Relaxed structures: Fm-3m Au(111) on P63/mcm Ti5Si3(0001)

7 cells of Au(111) on 1 of Ti5Si3(0001), with [12-3] along [11-20]; the film is strained by −3.3% and −3.3% in the plane and +4.4% along its normal. The learned potential PET-MAD placed the film on the substrate, for up to three pairs of terminations. DFT then relaxed up to 6 Å on each side of the interface, with the rest of the substrate held and the rest of the film rigid, and the same atoms of each slab alone.

The interface (Au35Si15Ti25), relaxed in r2SCAN+rVV10:
75
Lattice="7.44 0 0 -3.72 6.4432 0 0 0 38.4" pbc="T T F"
Si 2.897 0.001 7.523
Si -1.446 2.507 7.525
Si 2.274 3.939 7.526
Ti 5.627 0.003 7.624
Ti 0.911 1.574 7.62
Ti -2.811 4.874 7.623
Ti 3.72 2.148 8.589
Ti -0.001 4.296 8.589
Si 4.505 0 10.008
Ti -0.922 1.597 10.045
Si 1.468 2.542 10.006
Si -2.252 3.9 10.008
Ti 2.799 4.844 10.046
Ti -1.875 6.442 10.042
Ti 3.72 2.148 11.278
Ti 0 4.295 11.277
Si 2.918 0 12.558
Ti 5.58 0 12.558
Ti 0.93 1.611 12.558
Si -1.459 2.527 12.558
Si 2.261 3.916 12.558
Ti -2.79 4.832 12.558
Ti 3.721 2.151 13.832
Ti 0.001 4.291 13.831
Ti 1.837 0 15.103
Si 4.492 -0.001 15.093
Ti -0.919 1.593 15.113
Si 1.475 2.544 15.103
Si -2.244 3.897 15.102
Ti 2.801 4.848 15.11
Ti 3.736 2.163 16.425
Ti 0.012 4.279 16.425
Si 3.006 0 17.513
Ti 1.877 6.442 17.501
Ti 0.935 1.625 17.57
Si -1.482 2.579 17.604
Si 2.239 3.864 17.59
Ti 4.656 4.818 17.569
Ti 3.718 2.096 19.107
Ti 0.006 4.345 19.107
Au 1.849 0.007 19.671
Au 6.469 1.446 19.75
Au 2.725 4.977 19.742
Au 1.431 2.544 20.517
Au 5.149 3.899 20.472
Au 4.412 0.006 20.916
Au -3.492 6.395 21.882
Au 3.604 2.425 22.118
Au -0.159 4.034 22.107
Au 3.23 0.037 23.448
Au 5.885 1.432 23.38
Au 2.107 4.883 23.366
Au 1.209 2.05 23.465
Au -2.49 4.369 23.481
Au 0.177 0.893 25.802
Au 2.834 1.814 25.802
Au 5.491 2.734 25.802
Au 0.709 3.655 25.802
Au 3.366 4.575 25.802
Au -1.417 5.496 25.802
Au 1.24 6.416 25.802
Au 1.773 0.58 28.291
Au 4.43 1.5 28.291
Au -0.353 2.42 28.291
Au 2.304 3.341 28.291
Au 4.961 4.261 28.291
Au 0.179 5.182 28.291
Au 2.836 6.102 28.291
Au 3.369 0.273 30.842
Au 6.026 1.193 30.842
Au 1.243 2.114 30.842
Au 3.901 3.034 30.842
Au -0.882 3.955 30.842
Au 1.775 4.875 30.842
Au -3.008 5.796 30.842

The strained slab of Fm-3m Au(111) alone (Au35), relaxed in r2SCAN+rVV10:
35
Lattice="7.44 0 0 -3.72 6.4432 0 0 0 24" pbc="T T F"
Au 1.802 0.557 7.006
Au 4.459 1.478 7.005
Au -0.324 2.398 7.005
Au 2.333 3.319 7.006
Au 4.99 4.239 7.006
Au 0.208 5.159 7.005
Au 2.865 6.08 7.005
Au 3.39 0.252 9.54
Au 6.047 1.173 9.541
Au 1.264 2.093 9.541
Au 3.922 3.013 9.542
Au -0.861 3.934 9.54
Au 1.796 4.855 9.542
Au -2.987 5.775 9.542
Au 0.204 0.872 12.006
Au 2.862 1.793 12.006
Au 5.519 2.713 12.006
Au 0.736 3.634 12.006
Au 3.393 4.554 12.006
Au -1.39 5.475 12.006
Au 1.267 6.395 12.006
Au 1.8 0.559 14.494
Au 4.457 1.479 14.494
Au -0.326 2.4 14.494
Au 2.332 3.32 14.494
Au 4.989 4.24 14.494
Au 0.206 5.161 14.494
Au 2.863 6.081 14.494
Au 3.396 0.252 17.045
Au 6.053 1.172 17.045
Au 1.271 2.093 17.045
Au 3.928 3.013 17.045
Au -0.855 3.934 17.045
Au 1.802 4.854 17.045
Au -2.981 5.775 17.045

The interface (Au35Si15Ti25), relaxed in r2SCAN+rVV10:
75
Lattice="7.44 0 0 -3.72 6.4432 0 0 0 38.4" pbc="T T F"
Ti 3.716 2.153 7.151
Si 2.938 0.02 8.304
Si 5.954 2.535 8.304
Si 2.268 3.892 8.309
Ti 5.614 0.019 8.536
Ti 0.928 1.572 8.536
Ti 4.617 4.86 8.537
Ti -0.003 4.296 9.481
Ti 3.721 2.148 9.633
Ti 1.859 0.005 10.898
Ti 6.507 1.605 10.898
Si 1.445 2.544 10.923
Si -2.24 3.919 10.923
Ti 2.797 4.831 10.899
Si 0.795 6.422 10.923
Ti 3.719 2.148 12.172
Ti -0.001 4.295 12.175
Si 2.918 0 13.448
Ti 5.58 0 13.448
Ti 0.93 1.611 13.448
Si -1.459 2.527 13.448
Si 2.261 3.916 13.448
Ti -2.79 4.832 13.448
Ti 3.72 2.148 14.736
Ti 0.001 4.295 14.704
Si 4.513 0.014 15.983
Ti -0.915 1.605 16.023
Si 1.479 2.53 15.986
Si 5.175 3.898 15.982
Ti 2.79 4.846 16.022
Ti -1.87 6.434 16.022
Ti 0.002 4.297 17.217
Ti 3.724 2.147 17.375
Si 2.937 0.012 18.508
Ti 0.949 1.646 18.46
Si 5.966 2.534 18.506
Si 2.266 3.894 18.504
Ti -2.762 4.798 18.454
Ti 1.825 6.437 18.457
Au 0.005 4.293 19.806
Ti 3.725 2.148 20.076
Au 1.641 0.091 20.697
Au 6.546 1.377 20.698
Au 2.979 4.972 20.697
Au 1.462 2.723 21.483
Au -2.082 3.823 21.478
Au 0.637 6.346 21.471
Au 3.738 2.142 23.116
Au 5.879 0.349 23.753
Au 1.125 1.182 23.768
Au -0.997 3.024 23.831
Au 1.631 4.037 23.842
Au 4.228 4.886 23.774
Au -0.557 5.802 23.837
Au 0.038 0.024 26.247
Au 2.695 0.945 26.247
Au 5.352 1.865 26.247
Au 0.569 2.786 26.247
Au 3.226 3.706 26.247
Au -1.556 4.627 26.247
Au 1.101 5.547 26.247
Au 4.291 0.631 28.735
Au -0.492 1.551 28.735
Au 2.165 2.472 28.735
Au 4.822 3.392 28.735
Au 0.039 4.313 28.735
Au 2.697 5.233 28.735
Au -2.086 6.154 28.735
Au 5.887 0.324 31.286
Au 1.104 1.245 31.286
Au 3.761 2.165 31.286
Au -1.022 3.086 31.286
Au 1.636 4.006 31.286
Au 4.293 4.926 31.286
Au -0.49 5.847 31.286

The interface (Au35Si15Ti25), relaxed in r2SCAN+rVV10:
75
Lattice="7.44 0 0 -3.72 6.4432 0 0 0 38.4" pbc="T T F"
Ti 3.717 2.154 7.393
Ti -0.004 4.294 7.392
Si 2.938 0.001 8.566
Si -1.47 2.546 8.572
Si 2.251 3.902 8.569
Ti 5.593 0.002 8.812
Ti 0.925 1.598 8.811
Ti -2.797 4.849 8.811
Ti 3.72 2.147 9.889
Ti -0.001 4.296 9.889
Ti -0.928 1.607 11.191
Si 1.461 2.529 11.231
Si -2.259 3.912 11.231
Ti 2.793 4.834 11.192
Ti -1.861 6.441 11.191
Si 0.801 6.442 11.232
Ti 3.72 2.148 12.468
Ti -0.001 4.295 12.467
Si 2.918 0 13.746
Ti 5.58 0 13.746
Ti 0.93 1.611 13.746
Si -1.459 2.527 13.746
Si 2.261 3.916 13.746
Ti -2.79 4.832 13.746
Ti 3.719 2.148 15.015
Ti 0.001 4.296 15.036
Ti 1.851 0.012 16.3
Ti 6.505 1.598 16.302
Si 1.453 2.547 16.285
Si -2.241 3.912 16.284
Ti 2.804 4.835 16.302
Si 0.787 6.429 16.287
Ti 3.719 2.151 17.578
Ti 0.001 4.295 17.748
Ti 0.926 1.641 18.714
Ti -2.765 4.823 18.712
Ti 1.833 6.428 18.718
Si 2.937 0.019 18.826
Si 5.956 2.537 18.829
Si 2.266 3.893 18.832
Au 3.723 2.151 20.294
Au 1.591 0.269 21.02
Au 6.425 1.246 21.02
Au 3.162 4.946 21.019
Au 1.119 3.088 21.119
Au -1.598 3.944 21.111
Au 0.498 5.87 21.121
Au 4.789 0.946 23.475
Au 2.148 1.826 23.482
Au 4.232 3.669 23.466
Au -3.716 6.441 23.531
Au -0.522 2.757 23.558
Au 1.599 4.611 23.558
Au -1.068 5.518 23.561
Au 3.161 0.593 26
Au 0.504 1.513 26
Au 5.287 2.434 26
Au 2.63 3.354 26
Au -0.028 4.275 26
Au -2.685 5.195 26
Au 2.098 6.116 26
Au 1.561 0.291 28.488
Au 6.344 1.211 28.488
Au 3.687 2.132 28.488
Au 1.03 3.052 28.488
Au -1.627 3.973 28.488
Au 3.156 4.893 28.488
Au 0.499 5.814 28.488
Au 4.751 0.906 31.04
Au 2.094 1.827 31.04
Au -0.563 2.747 31.04
Au 4.22 3.667 31.04
Au 1.563 4.588 31.04
Au -1.095 5.508 31.04
Au 3.688 6.429 31.04
